Relaxed structures: P-3m1 Ag2F(01-11) on I41/amd HfSiO4(100)

4 cells of Ag2F(01-11) on 2 of HfSiO4(100), with [2-1-10] along [001]; the film is strained by +4.6% and +0.4% in the plane and −3.5% along its normal. The learned potential PET-MAD placed the film on the substrate, for up to three pairs of terminations. DFT then relaxed up to 6 Å on each side of the interface, with the rest of the substrate held and the rest of the film rigid, and the same atoms of each slab alone.

The strained slab of P-3m1 Ag2F(01-11) alone (40 Ag and 20 F atoms), relaxed in r2SCAN+rVV10:
60
Lattice="5.9625 0 0 0 13.114 0 0 0 22.4" pbc="T T F"
Ag 0.143 3.52 6.588
Ag 3.125 3.52 6.588
F 1.713 5.572 6.574
F 4.693 5.575 6.572
Ag 1.558 10.08 6.588
Ag 4.538 10.079 6.588
F 0.018 12.134 6.571
F 3.001 12.134 6.572
Ag 1.612 1.043 6.727
Ag 4.593 1.043 6.727
Ag 0.086 7.603 6.728
Ag 3.067 7.602 6.728
Ag 1.625 4.694 8.827
Ag 4.606 4.694 8.825
Ag 0.082 11.25 8.826
Ag 3.064 11.25 8.826
F 1.557 0.147 8.965
F 4.538 0.147 8.965
Ag 0.114 2.214 9.002
Ag 3.095 2.214 9.002
F 0.157 6.706 8.965
F 3.138 6.706 8.965
Ag 1.594 8.772 9.002
Ag 4.576 8.772 9.002
Ag 0.112 5.863 11.122
Ag 3.093 5.863 11.122
Ag 1.602 12.42 11.122
Ag 4.584 12.42 11.122
F 0.11 1.357 11.207
F 3.091 1.357 11.207
F 1.6 7.914 11.207
F 4.582 7.914 11.207
Ag 1.602 3.413 11.295
Ag 4.583 3.413 11.295
Ag 0.111 9.97 11.295
Ag 3.092 9.97 11.295
Ag 0.107 0.507 13.39
Ag 3.088 0.507 13.39
Ag 1.597 7.064 13.39
Ag 4.578 7.064 13.39
F 1.596 2.592 13.457
F 4.577 2.592 13.457
F 0.105 9.149 13.457
F 3.086 9.149 13.457
Ag 0.108 4.57 13.579
Ag 3.089 4.57 13.579
Ag 1.598 11.127 13.579
Ag 4.58 11.127 13.579
Ag 1.606 1.654 15.679
Ag 4.588 1.654 15.679
Ag 0.116 8.211 15.679
Ag 3.097 8.211 15.679
Ag 1.602 5.72 15.816
Ag 4.584 5.72 15.816
Ag 0.112 12.277 15.816
Ag 3.093 12.277 15.816
F 0.104 3.718 15.877
F 3.085 3.718 15.877
F 1.595 10.275 15.877
F 4.576 10.275 15.877
